Relaxed structures from a DFT study of Al(C2H5)3Cl adsorbed on Al/Sc-terminated Al3Sc(111)

They can include metastable forms and reference structures, such as a clean host or a free molecule. Learned potentials proposed many of the starting structures, and made any amorphous part.

A slab (Al49C6ClH15Sc16), relaxed in rev-vdW-DF2 with the first 32 atoms held:
87
Lattice="11.5808 0 0 -5.7904 10.0292 0 0 0 27.5" pbc="T T F"
Sc 0 0 6
Al 2.895 0 6
Sc 5.79 0 6
Al 8.686 0 6
Al -1.448 2.507 6
Al 1.448 2.507 6
Al 4.343 2.507 6
Al 7.238 2.507 6
Sc -2.895 5.015 6
Al 0 5.015 6
Sc 2.895 5.015 6
Al 5.79 5.015 6
Al -4.343 7.522 6
Al -1.448 7.522 6
Al 1.448 7.522 6
Al 4.343 7.522 6
Al 1.448 0.836 8.364
Al 4.343 0.836 8.364
Al 7.238 0.836 8.364
Al 10.133 0.836 8.364
Sc 0 3.343 8.364
Al 2.895 3.343 8.364
Sc 5.79 3.343 8.364
Al 8.686 3.343 8.364
Al -1.448 5.85 8.364
Al 1.448 5.85 8.364
Al 4.343 5.85 8.364
Al 7.238 5.85 8.364
Sc -2.895 8.358 8.364
Al 0 8.358 8.364
Sc 2.895 8.358 8.364
Al 5.79 8.358 8.364
Sc 2.897 1.673 10.714
Sc 8.679 1.667 10.717
Al 1.431 4.159 10.747
Sc 5.765 6.684 10.684
Al -1.452 9.215 10.723
Al -0.005 1.712 10.8
Al 5.798 1.712 10.774
Al -1.448 4.16 10.773
Al 4.374 4.16 10.764
Al 7.227 4.178 10.799
Al -2.914 6.72 10.8
Sc -0.022 6.683 10.752
Al 2.881 6.728 10.774
Al -4.351 9.197 10.753
Al 1.458 9.184 10.778
Al 4.308 9.184 10.787
Sc 5.799 0.016 13.124
Al 0.088 4.905 13.11
Sc 2.917 5.008 13.056
Al -1.455 7.632 13.139
Al 7.19 7.566 13.071
Al -2.885 9.979 13.129
Sc -0.002 0.005 13.162
Al -1.425 2.525 13.241
Al 4.375 2.541 13.229
Al 7.233 2.532 13.246
Al 5.793 5.001 13.23
Sc -2.868 5.054 13.196
Al 1.469 7.528 13.231
Al 4.309 7.52 13.229
Al 2.884 10.002 13.233
Al 1.469 2.508 13.252
H 1.037 0.022 15.275
Cl -1.958 6.406 15.276
H -0.303 9.054 15.268
H 5.122 9.541 15.656
H 5.806 0.716 15.84
H 6.47 7.473 15.835
H 3.347 0.439 15.862
C -5.423 9.613 16.057
C -0.413 9.763 16.125
C 6.704 8.275 16.565
C -1.872 9.851 16.583
H 0.338 0.357 16.841
H 0.251 9.342 16.896
Al -2.92 8.193 16.995
H 3.882 0.402 17.528
H 6.155 7.983 17.48
H -0.358 6.45 17.866
H -2.835 6.071 18.425
C -2.362 7.066 18.521
C -0.848 6.909 18.739
H -0.361 7.884 18.904
H -2.821 7.509 19.427
H -0.608 6.279 19.611

A slab (Al49C6ClH15Sc16), relaxed in rev-vdW-DF2 with the first 32 atoms held:
87
Lattice="11.5808 0 0 -5.7904 10.0292 0 0 0 27.5" pbc="T T F"
Sc 0 0 6
Al 2.895 0 6
Sc 5.79 0 6
Al 8.686 0 6
Al -1.448 2.507 6
Al 1.448 2.507 6
Al 4.343 2.507 6
Al 7.238 2.507 6
Sc -2.895 5.015 6
Al 0 5.015 6
Sc 2.895 5.015 6
Al 5.79 5.015 6
Al -4.343 7.522 6
Al -1.448 7.522 6
Al 1.448 7.522 6
Al 4.343 7.522 6
Al 1.448 0.836 8.364
Al 4.343 0.836 8.364
Al 7.238 0.836 8.364
Al 10.133 0.836 8.364
Sc 0 3.343 8.364
Al 2.895 3.343 8.364
Sc 5.79 3.343 8.364
Al 8.686 3.343 8.364
Al -1.448 5.85 8.364
Al 1.448 5.85 8.364
Al 4.343 5.85 8.364
Al 7.238 5.85 8.364
Sc -2.895 8.358 8.364
Al 0 8.358 8.364
Sc 2.895 8.358 8.364
Al 5.79 8.358 8.364
Sc 8.706 1.678 10.693
Al 4.332 4.21 10.726
Sc -0.002 6.684 10.711
Sc 5.782 6.684 10.724
Al -4.343 9.176 10.733
Al 0.007 1.712 10.769
Sc 2.912 1.668 10.752
Al 5.809 1.702 10.8
Al -1.404 4.165 10.766
Al 1.433 4.173 10.786
Al 7.225 4.166 10.759
Al -2.896 6.737 10.778
Al 2.883 6.723 10.792
Al -1.45 9.177 10.772
Al 1.455 9.195 10.802
Al 4.301 9.177 10.769
Sc 5.767 10.02 13.049
Al 4.372 2.613 13.101
Sc -2.874 5.025 13.052
Al -2.999 9.909 13.102
Sc 5.761 0.036 13.19
Al 1.417 2.485 13.192
Al 7.313 2.546 13.166
Al -0.013 4.995 13.231
Sc 2.902 5.024 13.192
Al 5.829 4.957 13.165
Al 1.45 7.555 13.247
Al 4.313 7.567 13.222
Al 2.878 10.023 13.245
Al -1.414 2.535 13.254
Al -1.46 7.521 13.252
Al 7.227 7.512 13.277
Cl 4.65 1.289 15.235
H 2.447 4.101 15.275
H 3.861 5.28 15.261
C 3.176 4.672 15.903
H 6.534 4.433 16.164
H 1.77 6.327 16.333
H 7.32 2.039 16.473
H 2.084 1.073 16.766
Al 4.339 3.334 16.876
C 2.411 5.6 16.861
C 6.241 3.857 17.064
H 1.315 2.565 17.325
C 7.266 2.741 17.322
H 8.285 3.133 17.479
H 1.763 5.02 17.537
H 3.106 6.179 17.49
C 1.964 1.731 17.642
H 6.279 4.593 17.891
H 7.005 2.146 18.211
C 3.323 2.229 18.165
H 1.403 1.159 18.399
H 3.937 1.373 18.497
H 3.167 2.84 19.075

A slab (Al49C6ClH15Sc16), relaxed in rev-vdW-DF2 with the first 32 atoms held:
87
Lattice="11.5808 0 0 -5.7904 10.0292 0 0 0 27.5" pbc="T T F"
Sc 0 0 6
Al 2.895 0 6
Sc 5.79 0 6
Al 8.686 0 6
Al -1.448 2.507 6
Al 1.448 2.507 6
Al 4.343 2.507 6
Al 7.238 2.507 6
Sc -2.895 5.015 6
Al 0 5.015 6
Sc 2.895 5.015 6
Al 5.79 5.015 6
Al -4.343 7.522 6
Al -1.448 7.522 6
Al 1.448 7.522 6
Al 4.343 7.522 6
Al 1.448 0.836 8.364
Al 4.343 0.836 8.364
Al 7.238 0.836 8.364
Al 10.133 0.836 8.364
Sc 0 3.343 8.364
Al 2.895 3.343 8.364
Sc 5.79 3.343 8.364
Al 8.686 3.343 8.364
Al -1.448 5.85 8.364
Al 1.448 5.85 8.364
Al 4.343 5.85 8.364
Al 7.238 5.85 8.364
Sc -2.895 8.358 8.364
Al 0 8.358 8.364
Sc 2.895 8.358 8.364
Al 5.79 8.358 8.364
Sc 2.886 1.668 10.717
Sc 8.685 1.668 10.707
Al 4.326 4.167 10.745
Sc 0.015 6.694 10.69
Sc 5.81 6.681 10.74
Al -4.346 9.223 10.723
Al -0.009 1.717 10.788
Al 5.789 1.722 10.777
Al -1.439 4.183 10.802
Al 1.417 4.169 10.797
Al 7.236 4.158 10.765
Al -2.879 6.716 10.801
Al 2.9 6.711 10.783
Al -1.47 9.182 10.763
Al 1.49 9.18 10.765
Al 4.328 9.187 10.771
Sc 5.804 0.009 13.048
Sc -0.006 0.019 13.132
Al 5.713 4.886 13.053
Al -4.33 7.637 13.123
Al 4.335 7.555 13.149
Al -1.447 2.542 13.243
Al 1.415 2.517 13.241
Al 4.35 2.488 13.232
Al -0.022 5.01 13.241
Sc 2.885 5.011 13.171
Sc 8.647 5.045 13.19
Al -1.387 7.566 13.165
Al 1.467 7.561 13.219
Al -2.888 9.998 13.221
Al 2.88 10.006 13.232
Al 7.227 2.498 13.254
H 3.284 5.949 15.245
Cl 7.622 6.345 15.253
H -5.181 9.174 15.278
H 2.803 4.221 15.581
H 10.952 0.338 15.848
H 4.058 8.156 15.916
H 5.222 4.252 16.005
C 3.243 5.145 16.022
C 5.758 9.479 16.141
C 4.895 8.308 16.625
C 4.618 4.916 16.654
H 2.498 5.518 16.742
H -5.101 9.819 16.899
Al 5.726 6.537 17.052
H 4.496 4.351 17.596
H 4.399 8.608 17.572
H -2.958 7.733 17.769
H 7.598 5.474 18.436
C 7.035 6.42 18.532
C -3.571 7.599 18.675
H -4.106 8.548 18.842
H 6.452 6.307 19.467
H -2.873 7.472 19.519

A slab (Al49C6ClH15Sc16), relaxed in rev-vdW-DF2 with the first 32 atoms held:
87
Lattice="11.5808 0 0 -5.7904 10.0292 0 0 0 27.5" pbc="T T F"
Sc 0 0 6
Al 2.895 0 6
Sc 5.79 0 6
Al 8.686 0 6
Al -1.448 2.507 6
Al 1.448 2.507 6
Al 4.343 2.507 6
Al 7.238 2.507 6
Sc -2.895 5.015 6
Al 0 5.015 6
Sc 2.895 5.015 6
Al 5.79 5.015 6
Al -4.343 7.522 6
Al -1.448 7.522 6
Al 1.448 7.522 6
Al 4.343 7.522 6
Al 1.448 0.836 8.364
Al 4.343 0.836 8.364
Al 7.238 0.836 8.364
Al 10.133 0.836 8.364
Sc 0 3.343 8.364
Al 2.895 3.343 8.364
Sc 5.79 3.343 8.364
Al 8.686 3.343 8.364
Al -1.448 5.85 8.364
Al 1.448 5.85 8.364
Al 4.343 5.85 8.364
Al 7.238 5.85 8.364
Sc -2.895 8.358 8.364
Al 0 8.358 8.364
Sc 2.895 8.358 8.364
Al 5.79 8.358 8.364
Sc 2.915 1.678 10.694
Al -1.458 4.209 10.728
Sc -0.009 6.684 10.725
Sc 5.788 6.683 10.71
Al 1.447 9.175 10.732
Al 0.018 1.701 10.802
Al 5.797 1.71 10.767
Sc 8.703 1.668 10.751
Al 1.432 4.165 10.76
Al 4.386 4.165 10.765
Al 7.224 4.172 10.784
Al -2.908 6.723 10.792
Al 2.894 6.736 10.776
Al -4.336 9.196 10.802
Al -1.491 9.176 10.769
Al 4.34 9.176 10.773
Sc 2.915 5.024 13.05
Sc -0.024 10.02 13.049
Al -1.42 2.612 13.106
Al 2.79 9.91 13.1
Sc 11.55 0.036 13.194
Al 1.519 2.546 13.175
Al 7.205 2.484 13.186
Sc -2.891 5.023 13.189
Al 0.035 4.959 13.167
Al 5.774 4.994 13.227
Al 4.33 7.519 13.25
Al -4.342 7.555 13.245
Al -1.478 7.565 13.225
Al -2.914 10.023 13.245
Al 4.375 2.535 13.253
Al 1.439 7.514 13.272
Cl 10.419 1.255 15.239
H 8.181 4.126 15.253
H -1.956 5.271 15.259
C -2.664 4.676 15.889
H 0.285 5.791 16.221
H 7.55 6.365 16.311
H 0.945 3.324 16.378
H 7.731 1.09 16.605
C 8.165 5.619 16.843
Al -1.564 3.31 16.893
H 6.957 2.583 17.157
C 0.337 3.804 17.169
C 0.605 5.319 17.167
H 1.675 5.56 17.293
C 7.574 1.731 17.489
H 7.493 5.054 17.508
H -2.713 6.177 17.483
H 0.064 5.836 17.976
C 8.911 2.193 18.094
H 0.696 3.359 18.115
H 6.964 1.152 18.201
H 9.493 1.319 18.437
H 8.717 2.785 19.01

A slab (Al49C6ClH15Sc16), relaxed in rev-vdW-DF2 with the first 32 atoms held:
87
Lattice="11.5808 0 0 -5.7904 10.0292 0 0 0 27.5" pbc="T T F"
Sc 0 0 6
Al 2.895 0 6
Sc 5.79 0 6
Al 8.686 0 6
Al -1.448 2.507 6
Al 1.448 2.507 6
Al 4.343 2.507 6
Al 7.238 2.507 6
Sc -2.895 5.015 6
Al 0 5.015 6
Sc 2.895 5.015 6
Al 5.79 5.015 6
Al -4.343 7.522 6
Al -1.448 7.522 6
Al 1.448 7.522 6
Al 4.343 7.522 6
Al 1.448 0.836 8.364
Al 4.343 0.836 8.364
Al 7.238 0.836 8.364
Al 10.133 0.836 8.364
Sc 0 3.343 8.364
Al 2.895 3.343 8.364
Sc 5.79 3.343 8.364
Al 8.686 3.343 8.364
Al -1.448 5.85 8.364
Al 1.448 5.85 8.364
Al 4.343 5.85 8.364
Al 7.238 5.85 8.364
Sc -2.895 8.358 8.364
Al 0 8.358 8.364
Sc 2.895 8.358 8.364
Al 5.79 8.358 8.364
Sc 2.889 1.668 10.716
Sc 8.688 1.673 10.714
Al 7.222 4.159 10.747
Sc -0.025 6.685 10.684
Al 4.339 9.216 10.723
Al 0.008 1.713 10.774
Al 5.786 1.712 10.8
Al -1.416 4.16 10.764
Al 1.437 4.178 10.799
Al 4.342 4.161 10.774
Al -2.908 6.729 10.774
Al 2.877 6.72 10.8
Sc 5.769 6.683 10.752
Al -4.332 9.185 10.778
Al -1.482 9.184 10.787
Al 1.441 9.197 10.753
Sc 0.01 0.017 13.126
Al 5.879 4.905 13.11
Sc -2.872 5.009 13.056
Al 1.399 7.566 13.073
Al 4.336 7.633 13.139
Al 2.905 9.98 13.128
Sc 5.789 0.005 13.161
Al -1.415 2.542 13.227
Al 1.444 2.534 13.245
Al 4.366 2.525 13.242
Al 0.003 5.002 13.23
Sc 2.924 5.055 13.196
Al -4.32 7.528 13.23
Al -1.48 7.521 13.231
Al -2.905 10.003 13.234
Al 7.261 2.508 13.252
H 6.829 0.021 15.28
Cl 3.839 6.41 15.275
H 5.5 9.054 15.262
H -0.66 9.538 15.678
H 0.022 0.727 15.805
H 9.147 0.448 15.851
H 0.698 7.475 15.854
C 0.378 9.614 16.07
C 5.39 9.777 16.108
C 0.933 8.28 16.579
C 3.933 9.865 16.573
H 6.146 0.362 16.851
H 6.061 9.372 16.882
Al 2.892 8.207 16.997
H 9.691 0.421 17.515
H 0.39 7.989 17.498
H 5.478 6.492 17.847
H 3.01 6.089 18.434
C 3.474 7.088 18.522
C 4.991 6.947 18.724
H 5.47 7.927 18.884
H 3.02 7.53 19.431
H 5.246 6.321 19.595
